Relaxed structures from a DFT study of N2O adsorbed on bare bixbyite In2O3(111)

They can include metastable forms and reference structures, such as a clean host or a free molecule. Learned potentials proposed many of the starting structures, and made any amorphous part.

A slab (In48N2O73), relaxed in r2SCAN+rVV10 with the first 40 atoms held:
123
Lattice="14.3236 0 0 -7.1618 12.4046 0 0 0 25" pbc="T T F"
O -0.072 6.263 5
O 1.769 9.211 5
O -1.705 9.331 5
O 3.417 6.011 5.369
O -3.668 6.436 5.37
O 0.243 12.359 5.369
O 10.505 0.03 5.508
O 8.788 2.981 5.468
O 1.933 3.287 5.507
O 5.347 3.3 5.468
O 7.343 6.12 5.468
O 9.039 9.083 5.508
In -0.003 8.268 5.784
In 6.966 1.944 5.857
In 9.152 5.06 5.857
In 5.36 5.396 5.857
In -1.804 5.543 5.966
In 3.259 8.071 5.965
In -1.462 11.191 5.966
In 10.611 2.016 6.104
In 3.6 2.203 6.105
In 1.517 5.307 6.093
In 7.268 8.181 6.105
In -3.327 8.433 6.094
In 1.802 11.065 6.093
In 0.326 2.225 6.333
In -5.4 11.005 6.333
In 5.066 11.575 6.333
O 1.904 0.682 6.372
O 12.775 1.308 6.37
O 6.798 10.41 6.373
O 5.116 0.781 6.595
O 11.085 4.04 6.595
O 5.277 7.579 6.595
O -0.346 4.232 6.854
O 3.665 9.989 6.854
O -3.326 10.585 6.854
O 1.596 7.308 7.069
O -1.633 7.364 7.07
O 0.03 10.133 7.069
O 7.216 2.2 7.958
O 5.452 5.05 7.959
O 8.807 5.151 7.959
O 10.517 1.813 8.234
O 3.469 2.387 8.235
O 7.491 8.199 8.233
O 1.929 4.87 8.373
O -3.916 8.295 8.369
O 1.974 11.643 8.365
O 0.307 1.988 8.469
O -5.597 11.139 8.466
O 5.282 11.679 8.465
In 2.044 0.825 8.831
In 5.346 1.291 8.755
In 12.581 1.357 8.835
In 10.527 3.985 8.755
In 5.603 7.12 8.753
In 6.852 10.216 8.821
In -0.003 4.135 8.976
In 7.159 4.132 8.974
In -3.584 10.336 8.973
In 3.575 10.334 8.967
In 1.737 6.914 9.12
In -2.05 7.442 9.118
In 0.305 10.454 9.122
In 8.714 1.142 9.191
In 3.788 4.282 9.196
In 8.971 6.976 9.192
O -0.312 6.282 9.486
O 1.878 8.993 9.489
O -1.575 9.532 9.476
O -1.936 3.398 9.582
O 5.183 9.025 9.57
O -3.254 12.377 9.579
O 6.826 0.069 9.711
O 10.849 5.88 9.713
O 3.801 6.456 9.717
O 5.509 3.117 9.989
O 8.865 3.216 9.989
O 7.101 6.068 9.988
O 1.624 0.901 10.88
O 12.715 0.953 10.886
O 7.129 10.541 10.872
O 0.339 4.036 11.098
O -3.843 10.088 11.094
O 3.504 10.684 11.071
O 9.038 0.686 11.349
O 3.231 4.229 11.356
O 9.202 7.484 11.352
O 0.349 10.27 11.549
In -0.328 6.045 11.62
O 1.543 6.973 11.598
O -1.91 7.585 11.58
In 2.092 9.123 11.634
In -1.769 9.668 11.611
In 7.049 0.084 11.843
In 10.719 6.063 11.842
In 3.702 6.258 11.845
In 5.361 9.6 11.82
In -1.528 2.957 11.858
In -3.843 12.239 11.855
In 11.047 0.184 11.986
In 1.795 2.724 11.983
In 8.619 9.48 11.98
In 8.957 2.867 12.09
In 5.163 3.209 12.091
In 7.353 6.321 12.089
In 7.152 12.4 12.164
O -1.939 4.978 12.442
O -1.887 11.589 12.443
O 6.972 2.147 12.479
O 8.972 4.965 12.479
O 5.527 5.29 12.481
O 3.819 8.244 12.45
O 3.659 1.833 12.58
O 10.897 2.248 12.588
O 6.912 8.312 12.573
O 0.062 2.001 12.95
O -5.468 11.339 12.948
O 5.379 11.444 12.952
O 2.519 10.598 13.986
N 3.339 10.173 14.744
N 4.099 9.773 15.46

A slab (In48N2O73), relaxed in r2SCAN+rVV10 with the first 40 atoms held:
123
Lattice="14.3236 0 0 -7.1618 12.4046 0 0 0 25" pbc="T T F"
O -0.072 6.263 5
O 1.769 9.211 5
O -1.705 9.331 5
O 3.417 6.011 5.369
O -3.668 6.436 5.37
O 0.243 12.359 5.369
O 10.505 0.03 5.508
O 8.788 2.981 5.468
O 1.933 3.287 5.507
O 5.347 3.3 5.468
O 7.343 6.12 5.468
O 9.039 9.083 5.508
In -0.003 8.268 5.784
In 6.966 1.944 5.857
In 9.152 5.06 5.857
In 5.36 5.396 5.857
In -1.804 5.543 5.966
In 3.259 8.071 5.965
In -1.462 11.191 5.966
In 10.611 2.016 6.104
In 3.6 2.203 6.105
In 1.517 5.307 6.093
In 7.268 8.181 6.105
In -3.327 8.433 6.094
In 1.802 11.065 6.093
In 0.326 2.225 6.333
In -5.4 11.005 6.333
In 5.066 11.575 6.333
O 1.904 0.682 6.372
O 12.775 1.308 6.37
O 6.798 10.41 6.373
O 5.116 0.781 6.595
O 11.085 4.04 6.595
O 5.277 7.579 6.595
O -0.346 4.232 6.854
O 3.665 9.989 6.854
O -3.326 10.585 6.854
O 1.596 7.308 7.069
O -1.633 7.364 7.07
O 0.03 10.133 7.069
O 7.219 2.196 7.959
O 5.454 5.051 7.959
O 8.805 5.149 7.958
O 10.517 1.812 8.234
O 3.472 2.387 8.233
O 7.49 8.202 8.235
O 1.932 4.865 8.368
O -3.913 8.293 8.366
O 1.975 11.641 8.374
O 0.308 1.987 8.466
O -5.598 11.14 8.466
O 5.281 11.678 8.469
In 2.045 0.826 8.822
In 5.351 1.292 8.753
In 12.581 1.358 8.831
In 10.528 3.985 8.755
In 5.604 7.125 8.755
In 6.852 10.217 8.833
In -0.002 4.132 8.972
In 7.16 4.133 8.974
In -3.581 10.335 8.968
In 3.577 10.335 8.976
In 1.738 6.908 9.117
In -2.048 7.442 9.123
In 0.301 10.453 9.121
In 8.716 1.141 9.196
In 3.792 4.282 9.192
In 8.973 6.976 9.19
O -0.309 6.274 9.475
O 1.872 8.994 9.485
O -1.571 9.536 9.489
O -1.935 3.399 9.579
O 5.181 9.029 9.581
O -3.251 12.381 9.572
O 6.827 0.064 9.718
O 10.845 5.877 9.712
O 3.802 6.455 9.713
O 5.513 3.116 9.988
O 8.864 3.213 9.989
O 7.101 6.069 9.989
O 1.625 0.904 10.872
O 12.725 0.957 10.88
O 7.134 10.537 10.884
O 0.342 4.032 11.093
O -3.847 10.098 11.076
O 3.491 10.681 11.097
O 9.204 7.485 11.346
O 9.039 0.684 11.357
O 3.236 4.228 11.353
O -1.909 7.572 11.541
In -0.33 6.038 11.609
O 1.544 6.958 11.58
In 2.086 9.098 11.619
In -1.788 9.654 11.633
O 0.347 10.254 11.597
In 7.047 0.078 11.846
In 10.722 6.068 11.844
In 3.708 6.252 11.842
In -3.839 12.248 11.823
In -1.522 2.958 11.855
In 5.359 9.604 11.857
In 11.061 0.193 11.983
In 1.799 2.725 11.98
In 8.633 9.475 11.985
In 8.958 2.869 12.091
In 5.168 3.208 12.089
In 7.357 6.324 12.089
In -7.16 12.4 12.164
O -1.936 4.978 12.442
O 3.815 8.237 12.442
O 6.974 2.143 12.482
O 8.974 4.967 12.479
O 5.533 5.288 12.48
O -1.892 11.589 12.452
O 3.663 1.831 12.573
O 10.902 2.253 12.58
O 6.922 8.314 12.587
O 0.07 2.001 12.948
O 5.392 11.459 12.949
O -5.448 11.342 12.952
N -3.328 9.313 14.094
N -3.389 10.223 14.763
O -3.444 11.156 15.458

A slab (In48N2O73), relaxed in r2SCAN+rVV10 with the first 40 atoms held:
123
Lattice="14.3236 0 0 -7.1618 12.4046 0 0 0 25" pbc="T T F"
O -0.072 6.263 5
O 1.769 9.211 5
O -1.705 9.331 5
O 3.417 6.011 5.369
O -3.668 6.436 5.37
O 0.243 12.359 5.369
O 10.505 0.03 5.508
O 8.788 2.981 5.468
O 1.933 3.287 5.507
O 5.347 3.3 5.468
O 7.343 6.12 5.468
O 9.039 9.083 5.508
In -0.003 8.268 5.784
In 6.966 1.944 5.857
In 9.152 5.06 5.857
In 5.36 5.396 5.857
In -1.804 5.543 5.966
In 3.259 8.071 5.965
In -1.462 11.191 5.966
In 10.611 2.016 6.104
In 3.6 2.203 6.105
In 1.517 5.307 6.093
In 7.268 8.181 6.105
In -3.327 8.433 6.094
In 1.802 11.065 6.093
In 0.326 2.225 6.333
In -5.4 11.005 6.333
In 5.066 11.575 6.333
O 1.904 0.682 6.372
O 12.775 1.308 6.37
O 6.798 10.41 6.373
O 5.116 0.781 6.595
O 11.085 4.04 6.595
O 5.277 7.579 6.595
O -0.346 4.232 6.854
O 3.665 9.989 6.854
O -3.326 10.585 6.854
O 1.596 7.308 7.069
O -1.633 7.364 7.07
O 0.03 10.133 7.069
O 7.217 2.198 7.958
O 5.456 5.051 7.958
O 8.808 5.154 7.959
O 10.515 1.814 8.233
O 3.47 2.385 8.235
O 7.491 8.201 8.235
O 1.932 4.869 8.366
O -3.912 8.295 8.374
O 1.977 11.645 8.368
O 0.308 1.986 8.466
O -5.596 11.139 8.469
O 5.281 11.678 8.466
In 2.044 0.826 8.834
In 5.347 1.29 8.755
In 12.581 1.358 8.822
In 10.524 3.988 8.753
In 5.603 7.125 8.756
In 6.852 10.217 8.83
In -0.002 4.136 8.968
In 7.159 4.134 8.974
In -3.582 10.336 8.976
In 3.579 10.337 8.972
In 1.736 6.91 9.121
In -2.046 7.439 9.121
In 0.306 10.456 9.117
In 8.715 1.143 9.192
In 3.791 4.282 9.191
In 8.973 6.978 9.196
O -0.316 6.276 9.489
O 1.877 8.999 9.475
O -1.568 9.529 9.485
O -1.94 3.399 9.573
O 5.181 9.03 9.579
O -3.253 12.377 9.582
O 6.827 0.065 9.713
O 10.85 5.88 9.718
O 3.806 6.454 9.712
O 5.513 3.115 9.989
O 8.864 3.216 9.988
O 7.104 6.07 9.99
O 1.627 0.911 10.885
O 12.723 0.956 10.873
O 7.128 10.542 10.88
O 0.336 4.024 11.076
O -3.838 10.088 11.098
O 3.494 10.685 11.093
O 3.235 4.228 11.346
O 9.04 0.689 11.353
O 9.207 7.486 11.357
O 1.553 6.965 11.543
In -0.309 6.029 11.633
O -1.897 7.578 11.597
In 2.093 9.1 11.61
In -1.765 9.663 11.619
O 0.359 10.263 11.58
In 7.05 0.086 11.843
In -1.53 2.956 11.824
In 10.728 6.064 11.847
In 3.703 6.252 11.844
In 5.356 9.607 11.855
In -3.84 12.244 11.857
In 11.059 0.196 11.981
In 1.797 2.739 11.986
In 8.621 9.482 11.983
In 8.957 2.872 12.089
In 5.164 3.209 12.089
In 7.356 6.323 12.091
In -0.002 0.004 12.163
O 3.814 8.239 12.442
O -1.884 11.59 12.442
O 6.973 2.148 12.48
O -1.932 4.972 12.454
O 8.977 4.968 12.482
O 5.53 5.289 12.479
O 3.658 1.838 12.588
O 10.902 2.257 12.573
O 6.917 8.314 12.58
O -5.463 11.345 12.949
O 5.389 11.464 12.948
O 0.058 2.014 12.952
N 0.779 4.847 14.091
N 0.028 4.342 14.768
O -0.747 3.829 15.471

A slab (In48N2O73), relaxed in r2SCAN+rVV10 with the first 40 atoms held:
123
Lattice="14.3236 0 0 -7.1618 12.4046 0 0 0 25" pbc="T T F"
O -0.072 6.263 5
O 1.769 9.211 5
O -1.705 9.331 5
O 3.417 6.011 5.369
O -3.668 6.436 5.37
O 0.243 12.359 5.369
O 10.505 0.03 5.508
O 8.788 2.981 5.468
O 1.933 3.287 5.507
O 5.347 3.3 5.468
O 7.343 6.12 5.468
O 9.039 9.083 5.508
In -0.003 8.268 5.784
In 6.966 1.944 5.857
In 9.152 5.06 5.857
In 5.36 5.396 5.857
In -1.804 5.543 5.966
In 3.259 8.071 5.965
In -1.462 11.191 5.966
In 10.611 2.016 6.104
In 3.6 2.203 6.105
In 1.517 5.307 6.093
In 7.268 8.181 6.105
In -3.327 8.433 6.094
In 1.802 11.065 6.093
In 0.326 2.225 6.333
In -5.4 11.005 6.333
In 5.066 11.575 6.333
O 1.904 0.682 6.372
O 12.775 1.308 6.37
O 6.798 10.41 6.373
O 5.116 0.781 6.595
O 11.085 4.04 6.595
O 5.277 7.579 6.595
O -0.346 4.232 6.854
O 3.665 9.989 6.854
O -3.326 10.585 6.854
O 1.596 7.308 7.069
O -1.633 7.364 7.07
O 0.03 10.133 7.069
O 7.217 2.198 7.959
O 5.456 5.051 7.958
O 8.807 5.154 7.959
O 10.515 1.813 8.232
O 3.47 2.385 8.235
O 7.491 8.202 8.235
O 1.932 4.869 8.365
O -3.911 8.295 8.373
O 1.977 11.645 8.369
O 0.307 1.986 8.465
O -5.596 11.139 8.469
O 5.281 11.678 8.466
In 2.043 0.826 8.835
In 5.346 1.291 8.755
In 12.58 1.358 8.822
In 10.524 3.988 8.753
In 5.604 7.125 8.755
In 6.851 10.217 8.831
In -0.003 4.137 8.967
In 7.158 4.134 8.974
In -3.582 10.336 8.976
In 3.579 10.337 8.973
In 1.736 6.909 9.122
In -2.045 7.439 9.121
In 0.306 10.455 9.118
In 8.715 1.143 9.192
In 3.791 4.283 9.191
In 8.973 6.979 9.195
O -0.315 6.277 9.489
O 1.877 8.998 9.476
O -1.568 9.529 9.486
O -1.94 3.399 9.57
O 5.181 9.03 9.579
O -3.254 12.377 9.582
O 6.827 0.065 9.713
O 10.849 5.881 9.716
O 3.806 6.454 9.711
O 5.512 3.115 9.989
O 8.863 3.216 9.988
O 7.104 6.07 9.989
O 1.626 0.912 10.885
O 12.724 0.956 10.872
O 7.128 10.543 10.88
O 0.335 4.023 11.071
O -3.839 10.088 11.098
O 3.494 10.685 11.094
O 3.234 4.23 11.349
O 9.04 0.689 11.352
O 9.206 7.487 11.356
O 1.555 6.963 11.549
In -0.31 6.027 11.635
O -1.897 7.578 11.598
In 2.093 9.099 11.611
In -1.765 9.662 11.62
O 0.359 10.262 11.58
In 7.05 0.086 11.842
In -1.531 2.957 11.821
In 10.726 6.065 11.845
In 3.707 6.254 11.843
In 5.356 9.609 11.855
In -3.84 12.245 11.858
In 11.059 0.196 11.981
In 1.795 2.741 11.986
In 8.621 9.484 11.982
In 8.956 2.872 12.089
In 5.164 3.21 12.09
In 7.356 6.325 12.09
In -0.002 0.006 12.165
O -1.936 4.971 12.449
O 3.815 8.24 12.443
O -1.884 11.59 12.442
O 6.973 2.148 12.479
O 8.976 4.968 12.481
O 5.532 5.289 12.479
O 3.658 1.839 12.587
O 10.902 2.257 12.573
O 6.917 8.316 12.58
O -5.463 11.346 12.95
O 5.39 11.466 12.948
O 0.057 2.019 12.953
O 0.738 4.928 13.987
N -0.039 4.426 14.742
N -0.766 3.965 15.457

A slab (In48N2O73), relaxed in r2SCAN+rVV10 with the first 40 atoms held:
123
Lattice="14.3236 0 0 -7.1618 12.4046 0 0 0 25" pbc="T T F"
O -0.072 6.263 5
O 1.769 9.211 5
O -1.705 9.331 5
O 3.417 6.011 5.369
O -3.668 6.436 5.37
O 0.243 12.359 5.369
O 10.505 0.03 5.508
O 8.788 2.981 5.468
O 1.933 3.287 5.507
O 5.347 3.3 5.468
O 7.343 6.12 5.468
O 9.039 9.083 5.508
In -0.003 8.268 5.784
In 6.966 1.944 5.857
In 9.152 5.06 5.857
In 5.36 5.396 5.857
In -1.804 5.543 5.966
In 3.259 8.071 5.965
In -1.462 11.191 5.966
In 10.611 2.016 6.104
In 3.6 2.203 6.105
In 1.517 5.307 6.093
In 7.268 8.181 6.105
In -3.327 8.433 6.094
In 1.802 11.065 6.093
In 0.326 2.225 6.333
In -5.4 11.005 6.333
In 5.066 11.575 6.333
O 1.904 0.682 6.372
O 12.775 1.308 6.37
O 6.798 10.41 6.373
O 5.116 0.781 6.595
O 11.085 4.04 6.595
O 5.277 7.579 6.595
O -0.346 4.232 6.854
O 3.665 9.989 6.854
O -3.326 10.585 6.854
O 1.596 7.308 7.069
O -1.633 7.364 7.07
O 0.03 10.133 7.069
O 7.211 2.206 7.954
O 5.451 5.047 7.954
O 8.809 5.158 7.954
O 10.523 1.811 8.239
O 3.467 2.39 8.23
O 7.497 8.203 8.231
O 1.923 4.871 8.376
O -3.911 8.296 8.368
O 1.973 11.648 8.357
O 0.291 1.976 8.476
O -5.598 11.138 8.472
O 5.289 11.677 8.465
In 5.607 7.108 8.742
In 2.047 0.83 8.811
In 5.345 1.293 8.756
In 10.531 3.981 8.758
In 6.855 10.217 8.811
In 12.571 1.334 8.888
In -0.007 4.129 8.98
In 7.158 4.138 8.969
In -3.577 10.335 8.972
In 3.574 10.342 8.961
In 1.734 6.924 9.127
In -2.047 7.443 9.121
In 0.307 10.46 9.121
In 8.703 1.151 9.174
In 3.785 4.286 9.192
In 8.978 6.974 9.189
O -0.314 6.276 9.484
O 1.887 9.008 9.503
O 5.192 9.015 9.543
O -1.57 9.533 9.478
O -1.936 3.37 9.609
O -3.261 12.379 9.572
O 6.811 0.064 9.704
O 10.856 5.875 9.713
O 3.802 6.458 9.711
O 5.503 3.123 9.985
O 8.859 3.238 9.976
O 7.103 6.073 9.982
O 1.639 0.93 10.86
O 7.087 10.567 10.885
O 12.678 0.882 10.962
O 0.334 4.038 11.102
O -3.842 10.095 11.09
O 3.578 10.686 11.06
O 9 0.721 11.289
O 9.207 7.496 11.342
O 3.226 4.235 11.352
O 0.361 10.284 11.55
In -0.324 6.052 11.623
O 1.542 6.988 11.583
O -1.909 7.592 11.571
In -1.761 9.671 11.613
In 2.108 9.162 11.656
In 5.356 9.521 11.745
In 7.056 0.092 11.85
In 10.722 6.07 11.845
In 3.684 6.257 11.842
In -3.823 12.252 11.84
In -1.546 2.96 11.871
In 1.798 2.745 11.985
In 8.62 9.49 11.97
In 0.048 0.035 12.108
In 10.927 0.194 12.062
In 8.933 2.892 12.079
In 5.162 3.219 12.089
In 7.352 6.319 12.083
O -1.934 4.992 12.444
O 3.817 8.242 12.433
O -1.882 11.593 12.433
O 6.962 2.161 12.472
O 10.873 2.298 12.548
O 8.967 4.985 12.477
O 5.52 5.301 12.466
O 6.917 8.316 12.542
O 3.657 1.841 12.573
O 0.061 2.002 12.94
O -5.463 11.357 12.918
O 5.44 11.39 13.022
O 2.975 11.585 13.789
N 5.069 11.106 14.465
N 3.869 11.219 14.7
